Relaxed structures from a DFT study of interstitial O at the extrinsic stacking fault on (111) in Si (Fd-3m)

They can include metastable forms, forms that only their symmetry keeps from distorting, and reference structures, such as a clean host or a free molecule. Many lattices were held, and may come from another functional. Learned potentials proposed many of the starting structures, and made any amorphous part.

A periodic cell with the fault and a point defect at one site (1 O and 240 Si atoms), relaxed in r2SCAN:
241
Lattice="11.54 -6.6626 0 0 13.3252 0 0 0 31.4439" pbc="T T T"
Si 11.537 -6.66 2.339
Si 5.767 -3.329 2.337
Si 9.612 -3.329 2.339
Si 3.844 0.002 2.339
Si 7.69 0.002 2.338
Si 11.537 0.003 2.34
Si 1.92 3.333 2.339
Si 5.766 3.331 2.341
Si 9.614 3.333 2.339
Si 3.844 6.664 2.339
Si 7.69 6.664 2.34
Si 1.922 9.998 2.341
Si 7.691 -4.44 3.123
Si 11.537 -4.44 3.123
Si 1.921 -1.107 3.125
Si 5.768 -1.109 3.123
Si 9.615 -1.108 3.123
Si 3.844 2.222 3.125
Si 7.691 2.222 3.123
Si 1.922 5.554 3.123
Si 5.767 5.552 3.123
Si 9.615 5.553 3.123
Si -0.001 8.886 3.123
Si 3.845 8.885 3.123
Si 7.697 -4.445 5.477
Si 1.927 -1.112 5.479
Si 5.774 -1.113 5.477
Si 9.621 -1.112 5.477
Si 0.004 2.219 5.478
Si 3.85 2.218 5.479
Si 7.697 2.218 5.477
Si 5.773 5.547 5.476
Si 9.62 5.549 5.478
Si 1.928 5.55 5.478
Si 0.006 8.883 5.476
Si 3.851 8.882 5.477
Si 9.622 -5.556 6.261
Si 3.851 -2.223 6.263
Si 7.699 -2.224 6.26
Si 1.928 1.108 6.264
Si 5.774 1.107 6.263
Si 9.624 1.109 6.258
Si 0.006 4.439 6.261
Si 3.851 4.438 6.263
Si 7.698 4.438 6.262
Si 1.929 7.771 6.261
Si 5.775 7.768 6.258
Si 0.005 11.102 6.263
Si 3.856 -2.226 8.618
Si 7.704 -2.228 8.614
Si 1.934 1.104 8.619
Si 5.78 1.104 8.618
Si 9.631 1.106 8.61
Si 0.012 4.435 8.616
Si 3.856 4.435 8.618
Si 7.702 4.433 8.616
Si 1.935 7.769 8.616
Si 5.781 7.762 8.61
Si 9.628 7.765 8.615
Si 0.01 11.099 8.618
Si 9.628 -3.339 9.396
Si 0.012 -0.006 9.402
Si 3.858 -0.006 9.407
Si 7.71 -0.004 9.39
Si 1.934 3.324 9.403
Si 5.779 3.323 9.403
Si 9.627 3.325 9.399
Si 0.013 6.657 9.397
Si 3.858 6.656 9.399
Si 7.705 6.654 9.397
Si 1.934 9.989 9.403
Si 5.781 9.981 9.39
Si 9.634 -3.342 11.747
Si 7.722 -0.006 11.739
Si 7.709 6.649 11.75
Si 0.02 6.655 11.749
Si 5.788 9.971 11.739
Si 0.016 -0.009 11.756
Si 3.866 -0.011 11.762
Si 1.938 3.321 11.757
Si 5.781 3.32 11.758
Si 9.63 3.322 11.752
Si 3.862 6.653 11.752
Si 1.938 9.988 11.757
Si 5.807 -1.132 12.505
Si 9.64 -1.122 12.532
Si 0.014 2.212 12.543
Si 7.708 2.212 12.541
Si 1.94 5.543 12.542
Si 5.785 5.543 12.54
Si 9.633 5.542 12.541
Si 0.014 8.875 12.539
Si 3.862 8.874 12.541
Si 7.714 8.869 12.534
Si 1.938 -1.118 12.553
Si 3.859 2.211 12.556
Si 5.845 -1.154 14.864
Si 1.951 -1.122 14.931
Si 9.654 -1.124 14.904
Si 0.011 2.213 14.917
Si 3.866 2.201 14.936
Si 7.715 2.211 14.916
Si 1.949 5.534 14.915
Si 5.79 5.539 14.913
Si 9.645 5.54 14.914
Si 0.019 8.873 14.912
Si 3.865 8.868 14.916
Si 7.72 8.859 14.906
Si 3.934 -0.054 15.633
Si 9.629 -3.34 15.706
Si 0.019 0 15.715
Si 7.739 -0.015 15.689
Si 1.928 3.315 15.72
Si 5.789 3.319 15.703
Si 9.638 3.322 15.706
Si 3.867 6.646 15.707
Si 7.715 6.642 15.702
Si 0.028 6.654 15.701
Si 1.94 9.98 15.702
Si 5.801 9.963 15.69
Si 4.209 -0.195 17.943
Si 7.828 -0.021 18.038
Si 5.836 9.908 18.04
Si 9.618 -3.334 18.061
Si 5.771 3.304 18.052
Si 9.631 3.344 18.059
Si 1.834 3.433 18.07
Si 3.853 6.638 18.061
Si 7.675 6.629 18.054
Si 0.024 6.71 18.052
Si 11.441 6.675 18.067
Si 1.941 10 18.052
O 2.996 0.614 18.633
Si 7.708 -2.232 18.845
Si 5.947 1.081 18.815
Si 7.691 4.424 18.846
Si 1.948 7.779 18.848
Si 3.934 10.989 18.82
Si 11.484 -2.139 18.863
Si 9.678 1.141 18.852
Si 3.83 4.413 18.856
Si 5.778 7.718 18.85
Si 9.546 7.774 18.861
Si 0.013 11.122 18.858
Si 1.591 1.314 19.003
Si 3.831 -2.202 21.189
Si 7.677 -2.212 21.22
Si 11.505 -2.183 21.237
Si 5.748 1.111 21.184
Si 9.592 1.13 21.224
Si 3.823 4.444 21.23
Si 7.673 4.454 21.22
Si 11.525 4.458 21.232
Si 1.903 7.783 21.221
Si 5.739 7.785 21.223
Si 9.569 7.782 21.236
Si 1.782 1.187 21.337
Si 3.778 0.04 21.941
Si 5.746 -3.311 22.005
Si 9.594 -3.319 22.019
Si 7.665 0.01 22.005
Si 11.512 0.03 22.023
Si 5.753 3.329 21.997
Si 9.597 3.349 22.014
Si 3.821 6.669 22.013
Si 7.653 6.673 22.02
Si 1.914 10.008 22
Si 1.882 3.397 22.071
Si 11.46 6.663 22.075
Si 3.816 0.018 24.315
Si 5.751 -3.318 24.359
Si 9.597 -3.32 24.371
Si 7.673 0.009 24.359
Si 11.52 0.019 24.375
Si 5.751 3.335 24.354
Si 9.596 3.344 24.369
Si 1.899 3.369 24.408
Si 3.827 6.674 24.368
Si 7.667 6.671 24.373
Si 11.495 6.664 24.411
Si 1.91 10.007 24.357
Si 7.672 -4.43 25.15
Si 1.906 -1.097 25.14
Si 5.739 -1.092 25.129
Si 3.826 2.23 25.14
Si 7.674 2.228 25.147
Si 11.524 2.239 25.15
Si 5.747 5.556 25.148
Si 3.831 8.896 25.147
Si 11.517 -4.428 25.164
Si 9.596 -1.098 25.151
Si 1.903 5.584 25.177
Si 9.578 5.555 25.177
Si 7.676 -4.432 27.504
Si 11.522 -4.431 27.515
Si 1.911 -1.1 27.498
Si 5.748 -1.098 27.49
Si 9.599 -1.1 27.505
Si 3.832 2.227 27.498
Si 7.677 2.228 27.503
Si 11.526 2.234 27.505
Si 1.906 5.572 27.524
Si 5.752 5.557 27.504
Si 9.591 5.557 27.524
Si 3.832 8.894 27.503
Si 9.598 -5.542 28.295
Si 3.833 -2.211 28.287
Si 7.673 -2.209 28.282
Si 11.523 -2.209 28.295
Si 1.91 1.119 28.287
Si 5.754 1.118 28.286
Si 9.603 1.121 28.288
Si 3.83 4.448 28.289
Si 7.671 4.445 28.299
Si 11.527 4.454 28.289
Si 1.91 7.791 28.299
Si 5.755 7.78 28.287
Si 9.604 -5.545 30.648
Si 3.838 -2.214 30.642
Si 7.681 -2.213 30.639
Si 11.529 -2.213 30.648
Si 1.914 1.116 30.643
Si 5.76 1.115 30.642
Si 9.607 1.117 30.643
Si 3.836 4.446 30.644
Si 11.532 4.449 30.644
Si 5.76 7.778 30.642
Si 7.679 4.445 30.651
Si 1.914 7.784 30.651
Si 11.531 -6.656 31.428
Si 5.761 -3.326 31.426
Si 9.605 -3.324 31.428
Si 3.838 0.005 31.428
Si 7.684 0.006 31.427
Si 11.531 0.008 31.43
Si 1.914 3.336 31.428
Si 5.758 3.334 31.431
Si 9.608 3.337 31.428
Si 3.838 6.667 31.428
Si 7.683 6.667 31.43
Si 1.916 10.004 31.432

A periodic cell with the fault and a point defect at one site (1 O and 240 Si atoms), relaxed in r2SCAN:
241
Lattice="11.54 -6.6626 0 0 13.3252 0 0 0 31.4439" pbc="T T T"
Si 5.772 -3.33 2.338
Si 9.62 -3.332 2.339
Si 0.003 0.001 2.339
Si 3.848 0.001 2.338
Si 7.696 0.001 2.338
Si 1.926 3.331 2.338
Si 5.773 3.333 2.338
Si 9.62 3.333 2.338
Si 0.003 6.663 2.338
Si 3.85 6.663 2.338
Si 7.697 6.664 2.338
Si 1.925 9.995 2.339
Si 7.695 -4.44 3.119
Si 1.926 -1.11 3.121
Si 5.771 -1.108 3.117
Si 9.619 -1.111 3.117
Si 0.003 2.221 3.121
Si 3.851 2.222 3.119
Si 7.698 2.223 3.117
Si 1.927 5.551 3.117
Si 5.775 5.554 3.117
Si 9.62 5.553 3.12
Si 0.003 8.883 3.119
Si 3.849 8.885 3.118
Si 7.693 -4.439 5.471
Si 1.927 -1.11 5.472
Si 5.77 -1.107 5.467
Si 9.619 -1.113 5.468
Si 0.003 2.222 5.472
Si 3.853 2.223 5.47
Si 7.7 2.223 5.468
Si 1.927 5.549 5.467
Si 5.776 5.556 5.467
Si 9.619 5.552 5.472
Si 0.003 8.88 5.471
Si 3.847 8.885 5.468
Si 9.617 -5.55 6.249
Si 7.691 -2.216 6.247
Si 1.929 1.112 6.249
Si 5.779 1.114 6.248
Si 9.62 1.105 6.25
Si 3.856 4.446 6.247
Si 1.927 7.767 6.248
Si 5.768 7.777 6.25
Si 0.003 11.102 6.249
Si 3.851 -2.221 6.252
Si 0.003 4.443 6.252
Si 7.696 4.442 6.253
Si 9.613 -5.549 8.599
Si 3.851 -2.222 8.604
Si 7.684 -2.214 8.598
Si 1.931 1.114 8.599
Si 5.783 1.117 8.599
Si 9.619 1.1 8.601
Si 0.002 4.444 8.604
Si 3.86 4.448 8.598
Si 7.694 4.441 8.605
Si 1.926 7.761 8.599
Si 5.763 7.779 8.601
Si 0.003 11.098 8.598
Si 5.77 -3.33 9.396
Si 9.606 -3.322 9.366
Si 0.002 0 9.365
Si 3.862 0.006 9.368
Si 7.696 0 9.398
Si 1.938 3.34 9.367
Si 5.774 3.333 9.395
Si 9.618 3.319 9.371
Si 0.003 6.661 9.396
Si 3.849 6.663 9.398
Si 7.684 6.668 9.371
Si 1.927 9.98 9.368
Si 9.597 -3.314 11.709
Si 0.002 0.001 11.709
Si 3.873 0.007 11.711
Si 1.945 3.349 11.709
Si 9.614 3.309 11.716
Si 7.673 6.669 11.716
Si 1.929 9.969 11.711
Si 5.771 -3.331 11.753
Si 7.694 0 11.756
Si 5.772 3.331 11.752
Si 0.002 6.662 11.753
Si 3.848 6.662 11.756
Si 1.955 -1.128 12.432
Si 0.001 2.258 12.425
Si 9.592 5.537 12.443
Si 7.697 -4.444 12.531
Si 5.772 -1.111 12.546
Si 9.617 -1.11 12.545
Si 3.845 2.218 12.531
Si 7.695 2.221 12.545
Si 1.925 5.552 12.546
Si 5.771 5.552 12.546
Si 0.002 8.886 12.532
Si 3.848 8.883 12.544
Si 11.537 -4.385 14.764
Si 9.57 5.523 14.79
Si 1.969 12.183 14.774
Si 5.759 -1.105 14.927
Si 9.613 -1.123 14.926
Si 3.847 2.22 14.91
Si 7.702 2.222 14.926
Si 1.924 5.537 14.927
Si 5.777 5.556 14.927
Si 0 8.878 14.91
Si 3.835 8.884 14.925
Si 7.69 8.883 14.91
Si 0.003 0.004 15.281
Si 9.625 -3.355 15.698
Si 3.819 0.001 15.701
Si 7.691 -0.003 15.709
Si 11.539 -0.007 15.707
Si 1.911 3.304 15.699
Si 5.771 3.33 15.707
Si 9.629 3.344 15.701
Si 3.845 6.66 15.709
Si 7.713 6.665 15.701
Si 1.908 10.01 15.698
Si 5.765 9.994 15.707
O 0.049 0.066 16.886
Si 9.631 -3.353 18.068
Si 3.819 -0.004 18.071
Si 7.692 -0.003 18.061
Si 1.906 3.307 18.07
Si 5.764 3.327 18.063
Si 9.622 3.348 18.069
Si -0.001 6.664 18.062
Si 3.844 6.66 18.061
Si 7.712 6.657 18.07
Si 1.915 10.014 18.068
Si 5.772 9.99 18.062
Si 0.003 0.005 18.49
Si 7.703 -2.228 18.842
Si 5.759 1.1 18.844
Si 9.613 1.117 18.844
Si 3.833 4.435 18.843
Si 1.924 7.783 18.843
Si 5.775 7.764 18.845
Si -0.001 4.442 18.859
Si 7.689 4.438 18.859
Si 3.848 11.102 18.859
Si 1.973 1.138 19.009
Si 11.537 4.387 18.981
Si 9.564 7.797 18.992
Si 3.844 -2.219 21.237
Si 7.694 -2.22 21.224
Si 5.771 1.11 21.225
Si 9.617 1.111 21.225
Si 0 4.438 21.238
Si 3.846 4.443 21.224
Si 7.696 4.443 21.237
Si 1.924 7.774 21.224
Si 5.77 7.773 21.225
Si 9.588 -5.535 21.335
Si 1.957 1.13 21.347
Si 0 11.075 21.327
Si 5.771 -3.331 22.016
Si 7.694 0.001 22.013
Si 5.769 3.331 22.016
Si 0.001 6.663 22.016
Si 3.847 6.664 22.014
Si 9.612 -3.307 22.057
Si 0.001 0.002 22.061
Si 3.873 -0.008 22.061
Si 9.6 3.317 22.054
Si 1.929 3.359 22.061
Si 7.67 6.655 22.057
Si 1.941 9.98 22.054
Si 5.773 -3.332 24.373
Si 9.616 -3.317 24.4
Si 0 0 24.405
Si 3.861 -0.006 24.403
Si 7.694 0 24.371
Si 1.925 3.348 24.403
Si 5.768 3.331 24.372
Si 9.606 3.324 24.398
Si 0 6.666 24.373
Si 3.847 6.664 24.371
Si 7.681 6.657 24.4
Si 1.934 9.987 24.398
Si 7.692 -4.44 25.165
Si 1.929 -1.113 25.17
Si 5.782 -1.116 25.172
Si 9.618 -1.098 25.169
Si 0 2.228 25.17
Si 3.849 2.223 25.165
Si 7.684 2.216 25.168
Si 5.76 5.547 25.169
Si 9.611 5.55 25.171
Si 1.924 5.566 25.172
Si 0 8.883 25.164
Si 3.857 8.879 25.168
Si 7.693 -4.44 27.517
Si 1.927 -1.111 27.52
Si 5.777 -1.113 27.522
Si 9.618 -1.103 27.52
Si 0.001 2.225 27.52
Si 3.849 2.223 27.517
Si 7.689 2.219 27.519
Si 1.924 5.561 27.522
Si 5.765 5.55 27.52
Si 9.615 5.551 27.52
Si 0.001 8.884 27.516
Si 3.853 8.882 27.519
Si 9.617 -5.551 28.297
Si 3.851 -2.222 28.299
Si 7.699 -2.221 28.302
Si 1.925 1.112 28.297
Si 5.769 1.109 28.302
Si 9.617 1.115 28.301
Si 0.001 4.447 28.299
Si 3.844 4.442 28.302
Si 7.691 4.441 28.299
Si 1.926 7.779 28.302
Si 5.773 7.772 28.301
Si 0.001 11.105 28.297
Si 9.619 -5.551 30.649
Si 1.925 1.112 30.648
Si 0.002 11.105 30.649
Si 3.85 -2.22 30.65
Si 7.698 -2.22 30.653
Si 5.771 1.111 30.652
Si 9.618 1.114 30.652
Si 0.002 4.444 30.65
Si 3.847 4.443 30.652
Si 7.694 4.442 30.65
Si 1.926 7.776 30.652
Si 5.773 7.773 30.652
Si 5.773 -3.33 31.431
Si 9.62 -3.331 31.432
Si 0.003 0.001 31.43
Si 3.848 0.001 31.431
Si 7.696 0.001 31.431
Si 1.924 3.332 31.431
Si 5.772 3.332 31.431
Si 9.619 3.334 31.431
Si 0.002 6.665 31.431
Si 3.849 6.664 31.431
Si 7.697 6.663 31.431
Si 1.926 9.997 31.432

A periodic cell with the fault and a point defect at one site (1 O and 240 Si atoms), relaxed in r2SCAN:
241
Lattice="11.54 -6.6626 0 0 13.3252 0 0 0 31.4439" pbc="T T T"
Si 3.846 0.007 0
Si 0.003 6.661 -0.001
Si 7.688 6.662 -0.001
Si 11.539 -6.663 2.343
Si 5.77 -3.329 2.344
Si 9.615 -3.331 2.343
Si 3.846 0.004 2.349
Si 7.694 0 2.343
Si 1.923 3.332 2.343
Si 5.769 3.332 2.343
Si 9.617 3.332 2.343
Si 0.002 6.662 2.347
Si 3.846 6.663 2.343
Si 7.69 6.662 2.348
Si 1.922 9.996 2.344
Si 7.692 -4.441 3.125
Si 1.923 -1.109 3.125
Si 5.77 -1.109 3.125
Si 9.617 -1.11 3.124
Si -0.001 2.222 3.123
Si 3.846 2.224 3.128
Si 7.693 2.222 3.123
Si 1.924 5.552 3.127
Si 5.768 5.552 3.127
Si 9.616 5.553 3.125
Si 0 8.884 3.125
Si 3.846 8.885 3.124
Si 7.693 -4.442 5.475
Si 1.924 -1.109 5.475
Si 5.769 -1.109 5.475
Si 9.617 -1.109 5.475
Si 0 2.222 5.475
Si 3.846 2.223 5.479
Si 7.692 2.222 5.476
Si 1.924 5.553 5.478
Si 5.769 5.553 5.479
Si 9.615 5.554 5.475
Si -0.001 8.884 5.475
Si 3.846 8.884 5.476
Si 9.617 -5.551 6.257
Si 3.846 -2.221 6.257
Si 7.693 -2.22 6.25
Si 1.923 1.111 6.258
Si 5.77 1.111 6.258
Si 9.616 1.112 6.256
Si -0.001 4.443 6.258
Si 3.846 4.443 6.261
Si 7.693 4.443 6.258
Si 1.923 7.774 6.258
Si 5.77 7.774 6.258
Si 0 11.106 6.25
Si 9.618 -5.55 8.608
Si 7.693 -2.22 8.598
Si 11.538 -2.219 8.61
Si 1.923 1.11 8.61
Si 5.769 1.11 8.61
Si 9.614 1.112 8.608
Si 3.846 4.443 8.611
Si 7.694 4.444 8.61
Si 1.921 7.775 8.61
Si 5.771 7.775 8.61
Si -0.001 11.106 8.598
Si 3.846 11.103 8.608
Si 5.774 -3.327 9.385
Si 9.612 -3.328 9.387
Si 3.846 -0.003 9.39
Si 7.693 -0.004 9.386
Si 11.536 0.003 9.389
Si 1.921 3.332 9.388
Si 5.771 3.332 9.388
Si 9.621 3.335 9.386
Si 3.846 6.666 9.388
Si 7.696 6.666 9.389
Si 1.918 9.998 9.386
Si -0.001 13.321 9.387
Si 5.777 -3.323 11.734
Si 9.607 -3.328 11.736
Si 3.846 -0.005 11.74
Si 7.695 -0.009 11.735
Si 11.534 0.004 11.74
Si 1.917 3.329 11.737
Si 5.775 3.329 11.737
Si 9.626 3.335 11.735
Si 3.846 6.67 11.737
Si 7.698 6.667 11.739
Si 11.536 6.655 11.736
Si 1.915 10.003 11.734
Si 7.69 -4.44 12.535
Si 11.525 -4.449 12.502
Si 1.921 -1.107 12.536
Si 5.771 -1.107 12.535
Si 9.617 -1.112 12.536
Si 3.846 2.216 12.512
Si 7.709 2.213 12.5
Si 1.918 5.556 12.511
Si 5.774 5.556 12.51
Si 9.615 5.551 12.536
Si 0.002 8.885 12.535
Si 3.846 8.904 12.498
Si 11.511 -4.457 14.863
Si 7.691 -4.44 14.912
Si 1.92 -1.109 14.913
Si 5.772 -1.109 14.912
Si 9.615 -1.112 14.912
Si 3.846 2.211 14.878
Si 7.724 2.204 14.86
Si 1.914 5.558 14.877
Si 5.778 5.558 14.877
Si 9.616 5.551 14.912
Si 0.001 8.886 14.912
Si 3.846 8.923 14.857
Si 1.892 3.314 15.605
Si 5.803 3.312 15.597
Si 3.846 6.705 15.592
Si 11.538 -6.661 15.7
Si 5.768 -3.33 15.699
Si 9.616 -3.332 15.7
Si 3.846 0.001 15.698
Si 7.694 0.002 15.7
Si 9.616 3.331 15.7
Si 0 6.663 15.698
Si 7.691 6.663 15.699
Si 1.923 9.995 15.7
Si 1.877 3.304 17.93
Si 5.817 3.302 17.919
Si 3.845 6.721 17.912
Si 9.62 -3.33 18.058
Si 0.002 0.003 18.058
Si 3.846 0.002 18.056
Si 7.688 0.003 18.058
Si 9.61 3.333 18.058
Si 0.002 6.661 18.055
Si 7.688 6.661 18.057
Si 1.924 9.988 18.058
Si 5.767 9.987 18.057
Si 3.849 4.447 18.428
Si 3.846 -2.221 18.844
Si 7.691 -2.222 18.843
Si 1.926 1.126 18.838
Si 5.765 1.128 18.838
Si 9.616 1.11 18.844
Si 0.015 4.437 18.838
Si 7.673 4.435 18.838
Si 11.539 4.441 18.843
Si 1.937 7.759 18.838
Si 5.753 7.759 18.838
Si 9.614 7.772 18.844
O 3.88 4.489 20.036
Si 7.691 -2.222 21.222
Si 1.926 1.126 21.226
Si 5.764 1.128 21.227
Si 9.616 1.109 21.221
Si 0.015 4.436 21.226
Si 7.672 4.435 21.227
Si 11.538 4.44 21.222
Si 1.937 7.758 21.228
Si 5.752 7.758 21.228
Si 9.614 7.771 21.221
Si 3.845 11.104 21.221
Si 3.849 4.446 21.643
Si 9.62 -3.33 22.007
Si 0.002 0.003 22.008
Si 3.846 0.002 22.009
Si 7.688 0.003 22.008
Si 9.609 3.333 22.008
Si 0.001 6.661 22.009
Si 7.688 6.66 22.008
Si 1.923 9.987 22.008
Si 5.767 9.987 22.008
Si 1.875 3.303 22.139
Si 5.818 3.301 22.149
Si 3.844 6.722 22.157
Si 11.538 -6.662 24.368
Si 5.768 -3.33 24.369
Si 9.615 -3.332 24.368
Si 3.846 0.001 24.367
Si 7.693 0.001 24.368
Si 9.616 3.331 24.368
Si 0 6.663 24.367
Si 7.691 6.662 24.367
Si 1.923 9.995 24.369
Si 1.891 3.313 24.466
Si 5.803 3.312 24.474
Si 3.846 6.705 24.48
Si 11.51 -4.458 25.202
Si 7.691 -4.441 25.152
Si 1.921 -1.109 25.152
Si 5.77 -1.109 25.152
Si 9.616 -1.111 25.151
Si 3.846 2.211 25.186
Si 7.724 2.203 25.206
Si 1.913 5.558 25.187
Si 5.779 5.558 25.188
Si 9.615 5.551 25.152
Si 0.001 8.884 25.152
Si 3.846 8.923 25.209
Si 11.522 -4.451 27.544
Si 7.691 -4.441 27.51
Si 1.922 -1.109 27.51
Si 5.77 -1.108 27.51
Si 9.616 -1.111 27.51
Si 3.845 2.214 27.533
Si 7.71 2.211 27.547
Si 1.916 5.556 27.534
Si 5.775 5.556 27.535
Si 9.615 5.552 27.51
Si 0 8.884 27.51
Si 3.846 8.906 27.549
Si 3.846 -2.202 28.315
Si 7.692 -2.22 28.293
Si 11.533 -2.222 28.306
Si 1.917 1.107 28.306
Si 5.774 1.107 28.306
Si 9.63 1.103 28.313
Si 3.846 4.442 28.301
Si 7.699 4.44 28.307
Si 1.921 7.78 28.306
Si 5.77 7.781 28.307
Si 9.602 7.766 28.312
Si -0.001 11.105 28.293
Si 7.692 -2.22 30.648
Si -0.001 11.105 30.648
Si 3.846 -2.21 30.663
Si 11.536 -2.221 30.657
Si 1.92 1.109 30.657
Si 5.771 1.109 30.657
Si 9.623 1.107 30.662
Si 3.845 4.443 30.653
Si 7.696 4.442 30.658
Si 1.921 7.777 30.657
Si 5.77 7.777 30.658
Si 9.608 7.77 30.661
Si 5.769 -3.327 31.436
Si 9.613 -3.332 31.436
Si 7.695 -0.001 31.435
Si 1.921 3.332 31.434
Si 5.77 3.332 31.434
Si 9.619 3.331 31.436
Si 3.846 6.665 31.434
Si 11.536 6.662 31.436
Si 1.922 9.999 31.436
